Relaxed structures: Ti3Pt2Ni

In Ti3Pt2Ni, a fraction x of the Ti atoms was replaced by Zr. Every composition used one cell of 12 atoms with 6 of these sites, and the atoms and the lattice relaxed.

ZrTi5Pt4Ni2 (Pm), relaxed in r2SCAN:
{"group": "Pm", "cell": {"a": 5.209, "b": 4.201, "c": 8.797, "beta": 100.22}, "sites": [["Ni", "1a", 0.2767, 0, 0.1032], ["Ni", "1b", 0.7264, 0.5, 0.8808], ["Pt", "1a", 0.1632, 0, 0.4813], ["Pt", "1a", 0.4066, 0, 0.8101], ["Pt", "1b", 0.5904, 0.5, 0.1845], ["Pt", "1b", 0.8385, 0.5, 0.5414], ["Ti", "1a", 0.6134, 0, 0.3789], ["Ti", "1a", 0.783, 0, 0.0498], ["Ti", "1a", 0.8853, 0, 0.7279], ["Ti", "1b", 0.2124, 0.5, 0.9391], ["Ti", "1b", 0.3931, 0.5, 0.6263], ["Zr", "1b", 0.1112, 0.5, 0.2768]]}

Zr2TiPt2Ni (P21/m), relaxed in r2SCAN:
{"group": "P2_1/m", "cell": {"a": 5.26, "b": 4.227, "c": 9.389, "beta": 93.4}, "sites": [["Ni", "2e", 0.256, 0.25, 0.1551], ["Pt", "2e", 0.1513, 0.25, 0.4561], ["Pt", "2e", 0.4136, 0.25, 0.8086], ["Ti", "2e", 0.1003, 0.75, 0.282], ["Zr", "2e", 0.2281, 0.75, 0.9583], ["Zr", "2e", 0.3712, 0.75, 0.6231]]}

Zr5TiPt4Ni2 (Pm), relaxed in r2SCAN:
{"group": "Pm", "cell": {"a": 5.343, "b": 4.228, "c": 9.544, "beta": 96.9}, "sites": [["Ni", "1a", 0.2674, 0, 0.1261], ["Ni", "1b", 0.7191, 0.5, 0.8863], ["Pt", "1a", 0.1631, 0, 0.4648], ["Pt", "1a", 0.4125, 0, 0.8167], ["Pt", "1b", 0.5968, 0.5, 0.1776], ["Pt", "1b", 0.8516, 0.5, 0.5344], ["Ti", "1a", 0.7621, 0, 0.0444], ["Zr", "1a", 0.6251, 0, 0.3695], ["Zr", "1a", 0.8929, 0, 0.7241], ["Zr", "1b", 0.1086, 0.5, 0.2749], ["Zr", "1b", 0.2116, 0.5, 0.9549], ["Zr", "1b", 0.3892, 0.5, 0.6261]]}
